Relaxed point defects in HfAlBaLaO6 (R3)

Each is one defect in a periodic cell, named by the atoms that it adds and removes. Nearby atoms may have rearranged, and its site needn't be the most stable one. Unless it was free, the lattice is the bulk crystal's, which may come from another functional.

One interstitial Ag atom (AgAl6Ba6Hf6La6O36, charge +1), loosely relaxed in r2SCAN:
61
Lattice="0 3.2585 9.1841 0 9.7755 0 -8.4658 4.8877 0" pbc="T T T"
La -7.946 11.814 0.587
O -1.317 8.686 1.126
O -6.902 13.908 1.079
O -4.171 3.833 1.164
O -1.406 3.882 1.174
La -5.664 6.464 1.156
O -6.999 8.722 1.151
O -4.11 8.996 1.16
O -5.69 11.436 1.191
La -2.854 11.446 1.191
O -0.161 1.616 1.264
O -3.166 6.537 1.268
Ag -1.136 5.88 2.1
Al -0.009 3.17 2.317
Al -2.882 8.18 2.314
Al -5.633 13.034 2.31
O -5.618 4.923 3.245
O -2.781 9.851 3.218
O -7.184 7.267 3.422
Ba -0.032 9.722 3.404
Ba -5.694 9.777 3.434
O -7.088 12.317 3.377
O -1.414 2.536 3.517
O -4.259 7.506 3.509
O -8.37 9.594 3.537
O -4.401 12.218 3.513
Ba -3.068 4.733 3.644
O -1.651 7.423 3.634
Hf -5.709 6.534 4.582
Hf -2.861 11.34 4.615
Hf -8.452 11.402 4.626
La -0.071 3.239 5.62
La -2.837 8.073 5.711
O -4.166 10.225 5.736
O -7.015 15.179 5.703
O -1.366 5.431 5.762
O -4.159 5.771 5.774
O -0.202 8.15 5.837
O -5.976 8.175 5.816
O -1.307 10.626 5.753
O -6.899 10.76 5.771
La -5.675 13.016 5.813
O -3.054 13.015 5.862
Al -0.006 9.76 6.787
Al -2.826 4.892 6.913
Al -5.648 9.781 6.883
O -2.741 6.611 7.824
O -5.492 11.468 7.832
O -8.321 16.37 7.821
Ba -5.547 6.58 7.949
O -7.046 13.859 7.948
O -4.326 8.965 8.045
Ba -2.786 11.382 8.049
O -1.527 4.128 8.055
O -1.298 9.132 8.136
O -6.989 9.196 8.119
Ba -8.464 11.457 8.055
O -4.16 14.018 8.094
Hf -0.029 3.387 9.136
Hf -2.826 8.156 9.171
Hf -5.56 12.975 9.181

One interstitial Ag atom (AgAl6Ba6Hf6La6O36, charge +3), loosely relaxed in r2SCAN:
61
Lattice="0 3.2585 9.1841 0 9.7755 0 -8.4658 4.8877 0" pbc="T T T"
La -8.003 11.775 0.607
O -4.164 3.864 1.149
O -6.982 8.648 1.11
O -1.382 8.787 1.094
O -6.969 13.866 1.126
O -0.285 1.681 1.235
O -1.312 4.057 1.211
La -5.682 6.459 1.16
O -4.174 8.859 1.18
O -5.739 11.415 1.202
La -2.932 11.427 1.217
O -2.943 6.524 1.3
Ag -1.347 5.767 2.228
Al -8.442 8.057 2.306
Al -2.85 8.225 2.282
Al -5.657 13.034 2.31
O -5.656 4.961 3.231
O -2.749 9.812 3.246
O -8.369 9.78 3.261
O -7.164 7.352 3.432
O -1.494 7.373 3.403
Ba -5.661 9.767 3.432
Ba -0.012 9.76 3.405
O -4.329 12.173 3.403
O -6.981 12.366 3.534
O -1.37 2.616 3.573
O -4.143 7.471 3.591
Ba -3.188 4.669 3.74
Hf -5.722 6.549 4.612
Hf -2.846 11.337 4.625
Hf -8.416 11.427 4.67
La -0.081 3.23 5.715
O -1.426 5.465 5.65
La -2.887 8.067 5.674
O -4.171 10.213 5.714
O -7.045 15.201 5.697
O -4.214 5.729 5.839
O -0.254 8.166 5.803
O -6.982 10.613 5.78
O -1.309 10.656 5.768
La -5.707 13.026 5.808
O -5.929 8.16 5.86
O -3.151 12.996 5.878
Al -0.023 9.773 6.791
Al -2.829 4.872 6.92
Al -5.646 9.776 6.888
O -2.703 6.574 7.843
O -5.508 11.505 7.751
O -8.317 16.365 7.845
O -1.404 4.081 7.858
O -7.042 13.865 7.94
Ba -5.57 6.558 7.986
Ba -8.447 11.442 8.044
Ba -2.789 11.401 8.034
O -4.295 9.009 8.054
O -1.286 9.123 8.126
O -6.922 9.197 8.212
O -4.058 14.02 8.24
Hf -0.043 3.385 9.142
Hf -2.837 8.133 9.079
Hf -5.578 12.953 9.171

One interstitial Ag atom (AgAl6Ba6Hf6La6O36, charge -1), loosely relaxed in r2SCAN:
61
Lattice="0 3.2585 9.1841 0 9.7755 0 -8.4658 4.8877 0" pbc="T T T"
Hf -8.31 4.94 0.038
Hf -5.541 9.784 0.051
Hf -2.647 4.852 0.168
O -0.154 1.673 1.206
O -1.181 4.02 1.201
O -6.939 8.763 1.167
O -1.219 8.792 1.234
O -4.07 8.882 1.202
La -8.367 11.427 1.165
La -2.655 11.403 1.155
O -6.763 14.063 1.176
O -4.011 3.804 1.324
O -5.727 11.493 1.282
O -2.625 6.517 1.392
La -5.562 6.568 1.681
Al -8.4 8.138 2.341
Al -2.729 8.164 2.373
Al -5.593 13.082 2.368
O -7.079 7.128 3.209
O -8.397 9.888 3.218
O -2.745 9.9 3.207
Ba -5.607 9.853 3.31
O -7.127 12.386 3.284
O -1.353 2.575 3.534
O -5.55 4.908 3.479
O -4.202 7.441 3.503
Ba -8.432 14.696 3.516
Ba -2.803 4.907 3.58
O -4.403 12.28 3.63
O -1.546 7.489 3.664
Hf -8.429 11.429 4.571
Hf -2.877 11.368 4.632
Hf -5.66 6.673 4.827
O -6.788 8.426 5.131
O -6.812 10.912 5.644
O -4.236 10.281 5.678
O -4.205 5.464 5.842
O -1.343 5.547 5.799
O -1.369 10.538 5.83
La -5.627 13.11 5.756
La -0.308 3.12 5.925
La -2.616 8.182 5.882
O -2.874 13.001 5.93
O -8.395 13.103 5.872
O -7.052 15.417 5.88
O -4.831 7.929 6.239
Al -5.916 9.476 6.244
Al -2.799 4.932 6.977
Al -8.397 14.663 6.983
O -7.054 9.034 7.736
O -5.45 11.762 7.737
O -2.686 6.61 7.925
Ba -8.306 11.42 8.028
O -8.405 16.295 8.017
O -1.397 4.134 8.074
O -1.303 9.052 8.1
Ba -5.54 6.468 8.202
Ba -2.664 11.52 8.16
O -7.104 13.959 8.191
Ag -4.693 9.517 8.274
O -3.983 14.067 8.316

One interstitial Ag atom (AgAl6Ba6Hf6La6O36, atomic moments summing to 0.8 μB), loosely relaxed in r2SCAN:
61
Lattice="0 3.2585 9.1841 0 9.7755 0 -8.4658 4.8877 0" pbc="T T T"
Hf -2.799 4.927 0.023
La -7.904 11.851 0.528
O -4.228 3.904 1.143
O -7.083 8.813 1.126
O -1.376 8.765 1.102
O -6.921 13.927 1.118
O -1.524 3.716 1.196
La -5.664 6.462 1.184
O -4.188 8.912 1.187
O -5.642 11.45 1.194
La -2.905 11.453 1.185
O -0.139 1.615 1.258
O -3.212 6.529 1.301
Ag -0.981 5.695 2.088
Al -8.464 8.018 2.328
Al -2.866 8.15 2.322
Al -5.619 13.058 2.313
O -2.799 9.868 3.185
O -5.6 4.905 3.294
O -7.083 7.236 3.295
Ba -0.043 9.722 3.395
Ba -5.686 9.774 3.427
O -4.328 12.238 3.442
O -7.004 12.339 3.461
O -1.337 2.499 3.575
Ba -3.048 4.784 3.64
O -4.217 7.511 3.584
O -1.655 7.461 3.662
O -8.332 9.495 3.672
Hf -5.708 6.54 4.595
Hf -0.014 6.51 4.576
Hf -2.864 11.348 4.609
La -0.091 3.281 5.687
O -1.418 5.5 5.749
La -2.805 8.111 5.739
O -4.217 10.268 5.707
O -7.087 15.24 5.665
O -4.212 5.712 5.807
O -0.14 8.14 5.82
O -5.99 8.183 5.819
O -1.386 10.522 5.758
O -6.936 10.745 5.787
La -5.747 13.006 5.759
O -3.04 13.02 5.862
Al -0.017 9.757 6.762
Al -2.84 4.906 6.917
Al -5.657 9.795 6.879
O -2.761 6.624 7.828
O -5.499 11.477 7.82
O -8.36 16.392 7.777
O -7.002 13.873 7.875
O -1.47 4.138 7.975
Ba -5.541 6.599 7.966
Ba -0.012 6.573 8.045
O -4.284 8.981 8.004
Ba -2.797 11.392 8.048
O -1.275 9.107 8.105
O -6.962 9.191 8.137
O -4.092 14.015 8.181
Hf -0.036 3.391 9.139
Hf -5.575 12.967 9.175

One interstitial Ag atom (AgAl6Ba6Hf6La6O36, charge +2, atomic moments summing to 0.9 μB), loosely relaxed in r2SCAN:
61
Lattice="0 3.2585 9.1841 0 9.7755 0 -8.4658 4.8877 0" pbc="T T T"
La -7.998 11.768 0.606
O -4.182 3.866 1.145
O -6.997 8.696 1.107
O -1.362 8.743 1.097
O -6.951 13.869 1.117
O -0.236 1.647 1.248
O -1.364 3.965 1.197
La -5.671 6.474 1.168
O -4.168 8.906 1.182
O -5.735 11.424 1.197
La -2.903 11.452 1.225
O -3.063 6.545 1.269
Ag -1.29 5.807 2.184
Al -8.453 8.066 2.307
Al -2.86 8.212 2.294
Al -5.649 13.035 2.305
O -5.631 4.945 3.238
O -2.764 9.848 3.215
O -7.148 7.31 3.396
O -8.343 9.698 3.375
Ba -0.022 9.749 3.399
Ba -5.676 9.765 3.432
O -4.346 12.186 3.423
O -1.554 7.425 3.507
O -7.005 12.354 3.495
O -1.369 2.589 3.581
O -4.181 7.487 3.582
Ba -3.151 4.691 3.711
Hf -5.72 6.544 4.604
Hf -2.853 11.338 4.623
Hf -8.433 11.415 4.641
La -0.08 3.252 5.678
O -1.421 5.466 5.678
La -2.857 8.058 5.683
O -4.183 10.219 5.704
O -7.047 15.198 5.69
O -4.207 5.74 5.828
O -5.972 8.16 5.846
O -0.216 8.151 5.827
O -1.326 10.621 5.769
O -6.969 10.655 5.786
La -5.718 13.015 5.789
O -3.135 13 5.873
Al -0.014 9.766 6.791
Al -2.825 4.88 6.919
Al -5.645 9.774 6.884
O -2.706 6.592 7.834
O -5.494 11.501 7.771
O -8.311 16.357 7.84
O -1.41 4.084 7.887
O -7.03 13.868 7.94
Ba -5.562 6.567 7.978
O -4.286 8.981 8.017
Ba -8.45 11.447 8.045
Ba -2.789 11.389 8.042
O -1.275 9.129 8.15
O -6.923 9.199 8.206
O -4.057 14.032 8.226
Hf -0.03 3.378 9.146
Hf -2.833 8.148 9.115
Hf -5.562 12.967 9.17
